Relaxed structures: AlMg on amorphous SiO2

The learned potential PET-MAD made the oxide and the electrode by melting and quenching. DFT then relaxed the atoms toward forces of 0.1 eV/Å.

A periodic stack of oxide and electrode (Al31Mg30O68Si34), relaxed in r2SCAN:
163
Lattice="10.5 0 0 0 10.5 0 0 0 24.9791" pbc="T T T"
Si 6.386 5.268 0.438
O 8.8 3.064 0.517
Si 3.68 6.416 0.553
Si 0.103 7.653 0.744
O 2.792 5.076 0.836
O 5.294 10.174 0.754
Si 4.01 0.69 0.906
O 7.842 10.326 0.918
O 0.471 6.079 0.995
O 8.991 7.723 0.987
O 5.155 6.067 1.06
O 2.697 10.292 1.184
O 0.733 3.365 1.323
O 3.204 7.679 1.408
O 7.604 5.413 1.502
Si 1.359 4.866 1.563
Si 9.759 2.807 1.787
O 0.862 8.561 1.903
Si 2.435 8.946 2.011
O 4.086 1.788 2.112
Si 8.221 6.798 2.056
O 9.625 1.23 2.266
Si 8.139 0.491 2.362
O 7.186 1.762 2.668
O 6.995 7.607 2.741
O 9.274 3.779 2.986
O 1.48 4.928 3.19
O 9.364 6.552 3.166
O 5.548 3.668 3.394
Si 4.334 2.525 3.546
O 3.124 9.278 3.479
O 7.799 9.935 3.585
Si 6.636 2.545 3.97
O 3.286 6.79 4.073
Si 7.101 8.522 4.063
O 2.949 3.005 4.245
O 5.352 1.632 4.543
Si 1.722 4.042 4.532
Si 3.895 8.264 4.491
Si 9.286 3.8 4.598
O 5.51 8.551 4.626
Si 9.443 6.77 4.751
O 7.889 2.967 4.945
O 0.32 3.279 4.963
O 0.5 7.217 5.087
O 8.203 7.815 5.092
Si 2.077 6.76 5.229
O 9.144 5.26 5.316
O 2.063 5.187 5.665
O 2.89 8.144 5.909
Mg 2.182 9.328 7.539
Mg 6.127 0.942 8.064
Mg 6.844 5.124 8.239
Mg 0.433 1.64 8.387
Mg 9.907 4.662 8.576
Al 9.967 9.395 8.728
Al 4.832 3.273 8.908
Al 3.258 1.152 8.976
Al 2.155 3.796 9.055
Al 3.949 5.858 9.157
Al 8.77 7.092 9.219
Mg 1.417 7.236 9.537
Mg 4.153 9.024 9.769
Al 7.221 9.54 9.797
Al 7.518 2.91 9.867
Al 6.153 7.128 10.015
Al 9.169 0.833 10.381
Mg 1.411 10.161 10.624
Mg 5.399 1.102 10.862
Mg 10.388 3.182 11.027
Al 7.722 5.332 11.094
Al 2.219 5.059 11.365
Al 10.194 6.007 11.393
Mg 5.157 4.165 11.456
Mg 2.704 2.251 11.675
Mg 9.383 8.795 11.696
Al 4.073 6.894 11.829
Al 7.652 0.753 12.569
Mg 6.31 8.68 12.643
Mg 3.461 9.98 12.735
Mg 0.062 0.891 13.141
Mg 1.407 7.529 13.136
Mg 8.049 3.491 13.174
Al 5.07 1.845 13.491
Al 6.125 5.749 13.579
Mg 0.638 4.344 13.744
Mg 8.841 6.548 13.839
Mg 3.504 4.643 13.929
Al 4.15 7.619 14.431
Al 8.431 9.646 14.559
Al 2.471 1.675 14.651
Al 7.108 1.641 15.33
Al 2.309 9.406 15.28
Al 5.187 10.13 15.293
Al 9.627 2.705 15.514
Al 6.706 7.612 15.575
Mg 2.005 6.559 15.914
Al 10.078 8.091 15.906
Al 0.071 0.295 16.043
Al 4.762 2.894 16.01
Mg 7.238 4.48 15.99
Al 9.882 5.324 16.195
Al 4.721 5.674 16.284
Mg 1.862 3.702 16.503
Mg 3.106 0.799 17.275
Mg 7.61 9.961 17.321
Mg 4.175 8.381 17.45
Al 1.308 9.107 17.829
Mg 7.988 6.887 18.095
Mg 0.54 6.419 18.502
O 7.263 0.773 18.656
Si 6.2 8.73 19.256
O 9.354 2.044 19.512
O 6.53 7.058 19.669
Si 7.772 1.66 19.84
O 1.688 2.134 19.755
Mg 9.678 8.735 19.885
O 4.334 2.69 19.971
O 6.952 3.062 20.058
O 1.345 5.919 20.336
Si 0.161 2.2 20.399
O 5.316 5.015 20.746
Si 2.977 2.348 20.764
Si 5.563 3.421 20.772
O 6.193 9.422 20.78
O 0.053 3.687 21.107
Si 6.224 6.306 21.073
O 7.664 0.96 21.341
O 0.185 0.987 21.46
Si 1.299 4.637 21.462
O 2.587 3.69 21.62
Si 1.494 7.005 21.638
O 2.946 7.635 21.599
O 8.708 9.092 21.565
O 3.279 1.093 21.723
O 7.66 5.808 21.664
O 0.374 8.162 21.692
Si 7.334 9.935 21.807
O 5.448 7.291 22.107
O 5.418 2.949 22.336
O 1.281 5.738 22.668
Si 4.076 7.852 22.743
Si 9.838 8.619 22.979
Si 0.192 0.846 23.071
O 7.823 3.138 23.082
O 3.952 9.434 23.134
Si 3.187 0.378 23.171
Si 8.229 6.006 23.172
O 8.795 7.461 23.341
O 6.862 9.72 23.383
O 1.623 0.28 23.513
O 9.671 10.191 23.51
O 10.363 2.338 23.616
O 9.386 4.944 23.647
Si 6.338 2.863 23.657
Si 9.155 3.365 23.947
O 3.706 6.892 23.989
O 6.913 5.988 24.089
O 0.452 8.17 24.239
O 3.786 1.297 24.384
O 6.447 1.476 24.396
Si 6.633 10.463 24.817
O 5.899 3.827 24.891

A periodic stack of oxide and electrode (Al31Mg30O68Si34), relaxed in r2SCAN:
163
Lattice="10.5 0 0 0 10.5 0 0 0 27.0091" pbc="T T T"
O 6.995 7.591 0.111
O 5.505 5.351 0.251
Si 3.584 8.478 0.434
Si 5.343 3.804 0.708
O 6.846 3.242 0.911
O 9.491 3.962 0.886
Si 0.356 4.856 0.948
Si 5.992 6.707 1.006
O 7.274 10.047 1.156
O 1.693 3.991 1.252
O 4.683 7.622 1.258
O 2.992 9.592 1.431
Si 8.268 3.246 1.691
O 2.618 1.661 1.919
O 8.681 1.705 1.927
O 4.317 3.743 1.971
O 0.134 5.934 2.135
Si 2.776 3.243 2.192
O 6.805 6.279 2.34
Si 8.071 0.27 2.355
Si 2.682 0.182 2.567
O 9.27 9.783 2.77
O 7.97 4.003 3.099
O 1.286 10.305 3.266
O 7.071 0.507 3.601
Si 7.489 5.48 3.576
O 3.818 0.232 3.72
O 2.466 3.59 3.739
Si 10.425 6.389 3.671
O 0.312 7.938 3.817
Si -0.001 9.499 3.769
O 8.858 6.201 4.092
O 4.955 7.663 4.319
O 0.993 5.61 4.609
O 6.327 5.37 4.718
O 0.167 2.022 4.844
Si 2.244 4.649 4.941
Si 6.838 0.469 5.198
O 3.648 5.418 5.214
Si 5.037 6.246 5.182
Si 3.966 0.506 5.308
O 10.073 9.992 5.265
O 5.426 1.226 5.526
Si 5.266 8.523 5.71
O 6.635 9.409 5.658
Si 9.763 0.992 5.78
O 8.157 1.153 5.904
O 2.678 1.301 5.865
Si 1.337 2.192 6.023
O 4.059 9.556 6.059
O 1.791 3.724 6.212
O 5.321 7.119 6.576
O 0.241 1.435 7.088
Mg 0.026 1.56 9.204
Mg 2.913 10.29 9.319
Mg 8.45 7.976 9.438
Al 6.484 5.831 9.509
Mg 7.934 3.251 9.695
Al 0.328 4.236 10.137
Al 2.595 2.627 10.248
Al 5.021 3.782 10.203
Mg 7.94 0.341 10.492
Al 0.247 9.562 10.486
Al 0.4 6.935 10.654
Mg 5.764 8.526 10.819
Al 2.747 5.31 10.999
Mg 4.945 1.024 11.094
Al 8.563 5.632 11.162
Al 2.843 8.093 11.176
Al 2.119 0.474 11.9
Al 5.658 5.715 12.071
Al 9.379 3.255 12.282
Mg 8.762 8.302 12.366
Mg 6.716 2.902 12.516
Al 9.934 0.642 12.589
Al 1.46 3.055 12.776
Al 4.019 3.558 12.788
Al 0.421 5.559 12.942
Al 6.743 10.433 13.096
Mg 4.021 9.507 13.398
Mg 0.989 8.584 13.472
Al 6.284 7.742 13.676
Mg 3.223 6.302 13.861
Mg 8.186 5.386 13.956
Al 4.851 1.73 14.641
Mg 2.024 0.806 14.707
Al 5.571 4.572 14.787
Al 9.878 0.015 15.077
Mg 10.206 3.358 15.072
Mg 7.643 1.925 15.313
Mg 8.55 8.038 15.427
Mg 2.729 3.627 15.602
Mg 0.575 6.348 15.558
Al 2.854 8.564 15.815
Mg 5.82 9.874 15.883
Al 5.211 7.065 15.96
Mg 7.878 5.074 16.846
Al 0.58 1.544 17.066
Al 5.636 3.034 17.068
Al 2.892 6.102 17.088
Mg 3.447 0.946 17.297
Al 0.841 9.374 17.303
Al 8.7 10.218 17.349
Mg 0.608 4.33 17.733
Al 6.912 8.064 17.776
Mg 9.798 7.083 17.874
Mg 8.543 2.508 18.087
Al 5.427 5.715 18.268
Mg 4.224 8.63 18.311
Al 3.475 3.852 18.421
Mg 6.229 0.536 18.579
O 9.407 7.052 19.745
Si 1.835 8.858 19.666
Mg 8.611 8.882 19.842
Mg 6.011 3.372 19.953
Mg 3.187 6.499 20.197
O 1.016 2.414 20.518
O 2.037 10.296 20.567
O 0.498 5.094 20.739
O 1.321 7.507 20.814
Si 10.39 6.64 20.916
Si 1.643 1.129 21.35
Si 0.345 3.624 21.386
O 9.597 9.152 21.436
O 9.29 3.264 21.555
O 6.757 3.132 22.007
O 8.382 0.785 22.184
O 2.892 1.87 22.155
Si 8.234 2.353 22.332
O 9.438 6.48 22.265
O 3.94 7.05 22.253
O 0.511 0.742 22.45
O 6.785 7.431 22.453
Si 9.681 10.305 22.492
O 3.483 4.542 22.772
O 1.067 3.622 22.861
Si 2.604 3.176 23.086
Si 8.095 6.665 23.131
Si 5.31 7.594 23.105
Si 3.586 5.968 23.529
Si 6.882 3.773 23.581
O 7.433 5.262 23.595
O 5.089 9.086 23.662
O 8.118 2.765 23.926
O 9.621 9.815 24.035
O 4.975 6.452 24.268
O 5.547 3.5 24.398
O 2.354 6.159 24.545
O 8.497 7.465 24.47
O 3.017 2.793 24.604
O 4.872 0.935 24.811
Si 9.576 8.55 25.006
Si 4.516 2.468 25.116
Si 5.205 9.884 25.075
O 0.531 7.876 25.152
O 6.708 9.761 25.632
Si 1.493 6.769 25.801
O 4.199 9.242 26.157
O 0.623 5.617 26.547
O 9.07 9.032 26.473
O 4.605 2.829 26.669
O 2.45 7.459 26.905
Si 7.509 9.104 26.873

A periodic stack of oxide and electrode (Al31Mg30O68Si34), relaxed in r2SCAN:
163
Lattice="10.5 0 0 0 10.5 0 0 0 27.5461" pbc="T T T"
O 4.738 1.548 0.128
O 7.857 8.484 0.709
Si 9.279 7.711 0.904
Si 6.379 8.974 1.122
O 2.688 0.376 1.171
Si 5.359 1.413 1.612
O 10.192 8.836 1.571
O 6.19 0.022 1.7
O 9.494 6.387 1.863
O 5.98 2.848 2.167
O 6.031 7.872 2.228
O 0.606 0.491 2.472
O 1.607 6.164 2.503
O 3.734 4.48 2.587
Si 2.214 0.807 2.699
O 4.078 1.683 2.723
Si 10.147 9.794 2.845
Si 0.064 5.763 2.937
O 0.004 4.142 3.05
Si 4.646 3.24 3.092
Si 2.976 5.767 3.289
O 8.681 10.38 3.313
O 1.812 2.261 3.414
O 4.053 6.95 3.487
Si 5.573 7.475 3.689
O 2.762 10.159 3.753
Si 0.439 2.913 4.034
O 0.21 8.979 4.127
O 9.569 2.092 4.356
O 10.216 6.276 4.44
O 6.511 6.362 4.444
O 4.926 3.503 4.643
O 5.753 8.81 4.599
Si 8.616 0.807 4.67
O 2.48 5.446 4.782
O 7.061 1.186 5.062
Si 3.056 10.122 5.351
O 4.196 0.81 5.487
O 0.993 3.39 5.497
Si 0.138 9.412 5.686
O 9.372 10.439 5.848
Si 5.728 1.054 6.042
Si 1.918 4.598 6.02
Si 6.84 6.215 6.05
Si 10.046 6.475 6.031
O 3.783 8.859 6.125
O 1.562 10.15 6.061
Si 5.418 8.805 6.205
Si 4.888 3.783 6.256
O 8.456 6.112 6.343
O 10.361 8.011 6.473
O 5.991 4.933 6.587
O 3.338 4.117 6.73
O 0.757 5.555 6.804
O 6.159 7.503 6.803
O 5.522 2.421 6.895
O 6.017 10.174 6.89
Mg 9.686 1.627 9.189
Mg 7.887 4.075 9.219
Mg 0.742 5.119 9.206
Mg 6.664 0.245 9.529
Mg 1.635 10.008 9.615
Al 4.41 9.222 10.12
Al 1.718 2.673 10.203
Al 2.335 7.37 10.273
Al 9.167 9.511 10.285
Mg 3.668 4.629 10.733
Mg 9.084 6.589 10.848
Al 6.174 2.658 10.881
Al 6.83 8.225 10.926
Al 3.763 1.211 11.041
Mg 9.701 3.653 11.545
Al 8.272 1.187 11.719
Mg 6.572 5.339 11.742
Mg 0.578 0.819 11.928
Al 4.505 7.221 11.86
Al 0.441 8.37 12.033
Mg 1.087 5.709 12.279
Al 2.845 9.395 12.29
Mg 5.811 10.391 12.745
Al 2.012 3.095 12.952
Al 4.704 2.96 13.06
Al 8.564 9.36 13.084
Al 7.424 3.11 13.377
Al 3.488 5.424 13.602
Al 6.626 7.604 13.728
Mg 8.978 5.689 14.017
Mg 10.097 2.424 14.274
Al 3.969 8.225 14.374
Mg 3.403 0.664 14.492
Mg 0.643 9.915 14.464
Al 5.864 4.924 14.751
Mg 1.226 7.284 15.106
Al 5.932 1.855 15.314
Al 1.191 4.587 15.307
Al 8.883 8.21 15.466
Al 3.583 3.328 15.607
Mg 8.744 0.495 15.946
Mg 5.962 9.509 15.978
Al 7.843 3.706 16.069
Al 3.681 6.102 16.189
Al 6.983 6.623 16.434
Mg 1.36 1.143 16.65
Mg 3.052 9.157 16.887
Al 10.183 3.19 17.036
Mg 9.729 6.009 17.276
Al 0.215 8.972 17.523
Mg 4.119 1.406 17.592
Mg 5.452 4.235 17.675
Al 6.922 1.445 17.779
Mg 2.239 3.897 17.99
Al 5.045 7.43 17.982
Mg 7.889 8.936 18.112
Mg 1.982 6.788 18.276
Al 8.197 3.602 18.742
Mg 9.671 1.035 18.857
Mg 7.215 6.107 19.296
Mg 5.49 9.875 19.264
Si 0.211 8.904 20.148
O 7.317 9.549 20.09
O 0.031 0.108 20.599
O 1.645 8.569 20.979
O 6.981 7.178 21.112
O 9.454 8.312 21.135
Si 7.865 8.627 21.271
O 2.557 6.147 21.446
O 5.074 5.426 21.622
O 4.329 8.012 21.613
Si 2.695 7.729 21.839
O 0.749 2.256 21.873
Si 5.562 6.949 21.92
O 3.014 3.635 22.034
Si 0.267 0.724 22.087
Si 3.58 5.128 22.201
Si 1.654 3.21 22.813
O 7.451 9.104 22.787
O 1.264 10.389 23.115
O 9.513 0.544 23.161
O 0.839 4.541 23.29
O 2.418 7.817 23.449
O 5.959 7.115 23.483
O 3.676 5.558 23.779
Si 6.764 8.391 24.076
O 2.073 2.424 24.162
Si 0.061 10.352 24.261
Si 2.946 6.774 24.587
O 9.791 6.114 24.725
Si 0.547 5.083 24.804
O 10.242 8.877 24.83
O 5.692 9.325 24.868
O 7.873 7.874 25.128
O 1.748 6.023 25.38
Si 9.435 7.565 25.388
O 0.313 0.937 25.456
Si 1.237 2.287 25.545
O 0.422 3.709 25.715
O 3.834 7.602 25.654
Si 4.594 8.988 26.026
O 3.521 10.198 26.236
O 2.303 2.046 26.729
O 9.757 7.364 26.957
Si 3.277 0.896 27.311
O 5.377 8.807 27.426
